Relaxed structures from a DFT study of the reaction O3* → O2* + O* on Rh(111) precovered with 9.9 O per nm²

They can include metastable forms and reference structures, such as a clean host or a free molecule. Learned potentials proposed many of the starting structures, and made any amorphous part.

A slab (O10Rh64), relaxed in rev-vdW-DF2 with the first 32 atoms held:
74
Lattice="10.7803 0 0 -5.3901 9.336 0 0 0 22.5" pbc="T T F"
Rh 0 1.556 6
Rh 2.695 1.556 6
Rh 5.39 1.556 6
Rh 8.085 1.556 6
Rh -1.347 3.89 6
Rh 1.347 3.89 6
Rh 4.043 3.89 6
Rh 6.738 3.89 6
Rh -2.695 6.224 6
Rh 0 6.224 6
Rh 2.695 6.224 6
Rh 5.39 6.224 6
Rh -4.043 8.558 6
Rh -1.348 8.558 6
Rh 1.348 8.558 6
Rh 4.043 8.558 6
Rh 1.347 0.778 8.2
Rh 4.043 0.778 8.2
Rh 6.738 0.778 8.2
Rh 9.433 0.778 8.2
Rh 0 3.112 8.2
Rh 2.695 3.112 8.2
Rh 5.39 3.112 8.2
Rh 8.085 3.112 8.2
Rh -1.347 5.446 8.2
Rh 1.347 5.446 8.2
Rh 4.043 5.446 8.2
Rh 6.738 5.446 8.2
Rh -2.695 7.78 8.2
Rh 0 7.78 8.2
Rh 2.695 7.78 8.2
Rh 5.39 7.78 8.2
Rh 2.684 0.008 10.346
Rh 5.386 0.001 10.32
Rh 4.03 2.345 10.347
Rh 0.018 0.001 10.401
Rh 8.096 0.01 10.369
Rh -1.341 2.343 10.364
Rh 1.336 2.337 10.406
Rh 6.754 2.337 10.358
Rh -2.689 4.669 10.382
Rh -0.001 4.654 10.405
Rh 2.688 4.667 10.376
Rh 5.393 4.676 10.381
Rh -1.342 6.996 10.376
Rh 1.342 6.988 10.365
Rh 4.046 7 10.372
Rh 6.736 6.997 10.382
Rh 5.416 1.508 12.478
Rh 1.269 8.589 12.506
Rh 2.709 1.543 12.607
Rh 4.069 3.852 12.604
Rh 6.676 3.855 12.591
Rh -2.712 6.254 12.585
Rh 2.674 6.294 12.589
Rh -1.299 8.601 12.555
Rh 4.012 8.554 12.581
Rh -0.035 1.521 12.675
Rh 8.035 1.521 12.661
Rh -0.024 6.288 12.663
Rh -4.002 8.603 12.688
Rh 1.39 3.912 12.82
Rh 5.35 6.218 12.794
Rh -1.392 3.915 12.906
O 2.842 0.013 13.876
O 9.379 0.695 13.88
O 0.036 3.023 13.941
O 2.829 3.036 13.904
O 7.898 3.05 13.912
O 5.38 4.556 13.906
O -1.402 5.634 13.921
O 1.369 5.607 13.896
O -3.999 7.042 13.883
O 3.917 7.088 13.907
